Relaxed point defects in KSnO2 (P-1)

Each is one defect in a periodic cell, named by the atoms that it adds and removes. Nearby atoms may have rearranged, and its site needn't be the most stable one. Unless it was free, the lattice is the bulk crystal's, which may come from another functional.

O in place of one Sn atom (K16O33Sn15, charge -5, atomic moments summing to 0.7 μB), loosely relaxed in r2SCAN:
64
Lattice="-7.9978 6.4806 -0.0231 1.8302 8.0845 -6.4815 -8.6274 -5.0399 -6.5544" pbc="T T T"
K -5.914 2.877 -11.571
Sn -10.591 8.262 -11.588
O -9.325 6.67 -11.458
O -12.328 7.218 -10.999
K -10.632 5.149 -9.916
K -4.054 5.427 -9.934
K -7.355 6.065 -9.817
K -14.178 5.947 -9.626
O -5.827 3.936 -8.437
O -8.825 4.073 -8.361
O -12.416 4.176 -8.412
O -10.354 10.538 -8.405
O -7.318 10.483 -8.344
K -12.027 8.306 -8.232
Sn -7.401 2.656 -8.076
Sn -8.857 9.164 -8.149
Sn -13.899 2.756 -7.989
K -5.556 8.367 -7.929
K -10.708 1.861 -7.756
O -9.966 -0.558 -7.524
O -4.146 6.118 -7.116
O -10.504 6.217 -7.117
O -5.654 12.585 -7.113
O -13.065 -0.417 -6.931
O -0.853 6.139 -6.871
O -7.263 6.195 -6.925
Sn -10.474 -2.28 -6.683
O -5.376 0.151 -6.735
K -7.623 -1.045 -6.575
O -0.643 8.749 -6.557
Sn -5.625 4.801 -6.527
Sn -2.54 4.925 -6.512
Sn -12.125 4.98 -6.476
Sn -9.011 4.954 -6.52
Sn -7.192 11.371 -6.474
Sn -4.102 11.368 -6.397
O -7.334 3.545 -6.159
O -8.917 9.957 -6.151
O -13.622 3.574 -6.103
O -4.041 3.608 -5.963
O -10.518 3.743 -5.911
O -2.943 9.763 -5.916
O -8.899 -3.101 -5.825
O -5.714 10.169 -5.764
Sn -7.255 7.093 -4.963
K -2.58 1.472 -4.915
Sn -0.842 7.237 -4.904
Sn -5.659 0.716 -4.675
O -5.827 5.649 -4.653
O -2.385 5.764 -4.659
O 0.7 5.87 -4.654
K -4.168 7.869 -4.654
O -8.787 5.777 -4.591
O -4.203 -0.757 -4.502
O -7.199 -0.37 -4.007
K -7.323 3.548 -3.452
K -0.676 3.781 -3.373
K -10.586 4.246 -3.24
K -4.071 4.416 -2.962
O -6.796 8.789 -2.268
O -2.638 2.257 -2.106
O -5.664 2.415 -1.807
K -8.495 6.705 -1.74
Sn -4.125 1.086 -1.306

One K vacancy (K31O64Sn32, charge -1), relaxed in r2SCAN:
127
Lattice="11.8421 6.603 0.0662 -5.9836 11.4797 6.5015 5.4128 3.4768 13.0426" pbc="T T T"
O 2.612 2.035 0.371
Sn 9.395 5.445 1.643
K 6.015 6.343 1.596
O 4.18 4.137 1.862
O 1.113 4.236 1.901
K 2.648 2.036 3.06
K 7.982 8.77 3.204
K 11.167 9.334 3.357
K 4.511 9.355 3.378
O -0.466 7.318 4.621
O 3.068 7.436 4.702
O 6.141 7.381 4.663
O 9.681 7.495 4.737
O 8.305 13.925 4.714
O 12.754 7.424 4.754
K 1.297 5.173 4.946
Sn -2.021 5.99 4.946
K 7.911 5.244 4.99
Sn 4.568 6.08 4.997
K 6.512 11.732 4.972
Sn 3.124 12.564 4.971
O 2.647 2.983 5.939
O 1.25 9.487 5.918
O 6.484 15.92 5.89
O 7.88 9.539 5.966
O -1.983 9.525 6.1
O 4.656 9.616 6.157
O 11.282 9.662 6.207
Sn -0.273 8.176 6.509
Sn 6.362 8.235 6.546
Sn 2.863 8.316 6.538
Sn 4.981 14.66 6.54
Sn 12.974 8.272 6.601
Sn 9.498 8.362 6.579
Sn 1.516 14.84 6.562
Sn 8.083 14.806 6.561
O 4.573 6.942 6.926
O 3.162 13.389 6.911
O 9.821 13.441 6.941
O 11.166 6.979 6.971
O 1.353 7.005 7.128
O -0.023 13.549 7.132
O 6.585 13.463 7.136
O 7.97 7.058 7.163
Sn -2.053 10.387 8.029
Sn 6.057 3.934 8.111
K 2.732 4.775 8.114
Sn 4.661 10.479 8.088
Sn 11.29 10.521 8.132
K 1.278 11.285 8.081
K 7.944 11.334 8.132
O -0.469 9.086 8.329
O 6.159 9.116 8.381
O 3.089 9.178 8.414
O 12.788 9.159 8.435
O 4.757 15.443 8.399
O 8.356 15.581 8.445
O 1.747 15.694 8.443
O 9.713 9.229 8.46
K 4.741 7.168 9.693
K 11.359 7.232 9.725
K 3.321 13.634 9.693
K 9.976 13.713 9.715
K 1.272 7.822 9.866
K 7.905 7.876 9.914
K -0.121 14.336 9.889
K 6.526 14.389 9.919
O 2.943 5.853 11.166
O 9.549 5.896 11.16
O 6.477 5.962 11.234
O 1.522 12.319 11.166
O -1.545 12.401 11.192
O 5.084 12.429 11.231
O 8.163 12.36 11.196
O 11.722 12.475 11.265
K 3.297 10.218 11.477
K 9.948 10.256 11.523
Sn -0.058 11.031 11.488
Sn 6.582 11.068 11.517
K 8.503 16.781 11.462
Sn 5.199 17.613 11.506
Sn 13.244 11.137 11.577
K 4.795 3.647 11.884
O 4.684 8.054 12.432
O 11.312 8.04 12.483
O 3.274 14.489 12.455
O 9.9 14.536 12.474
O 1.453 8.082 12.642
O 8.092 8.169 12.678
O 0.07 14.572 12.662
O 6.681 14.601 12.686
Sn 3.168 6.739 13.032
Sn 1.753 13.186 13.042
Sn -1.732 13.28 13.032
Sn 9.78 6.748 13.056
Sn 6.293 6.856 13.068
Sn 8.386 13.226 13.066
Sn 4.888 13.313 13.064
Sn 11.518 13.368 13.096
O -0.039 11.893 13.417
O 6.591 11.93 13.45
O 13.226 12.014 13.496
O 4.76 5.608 13.67
O 3.369 12.006 13.651
O 10.005 12.055 13.684
O 8.605 18.572 13.708
Sn 8.115 8.988 14.628
K 4.752 9.803 14.629
Sn 6.69 15.464 14.612
Sn 13.29 15.551 14.642
K 3.353 16.308 14.617
K 9.95 16.347 14.642
O 2.96 7.615 14.877
O -1.5 14.125 14.908
O 1.57 14.051 14.887
O 8.19 14.104 14.902
O 5.114 14.169 14.946
O 11.732 14.23 14.974
K 0.119 12.111 16.193
K 6.747 12.187 16.229
K 3.286 12.782 16.412
K 8.564 19.398 16.48
O 10.142 17.287 17.691
O 7.085 17.451 17.749
K 5.277 15.212 18.027
Sn 1.989 16.081 18.029
O 8.726 19.567 19.23
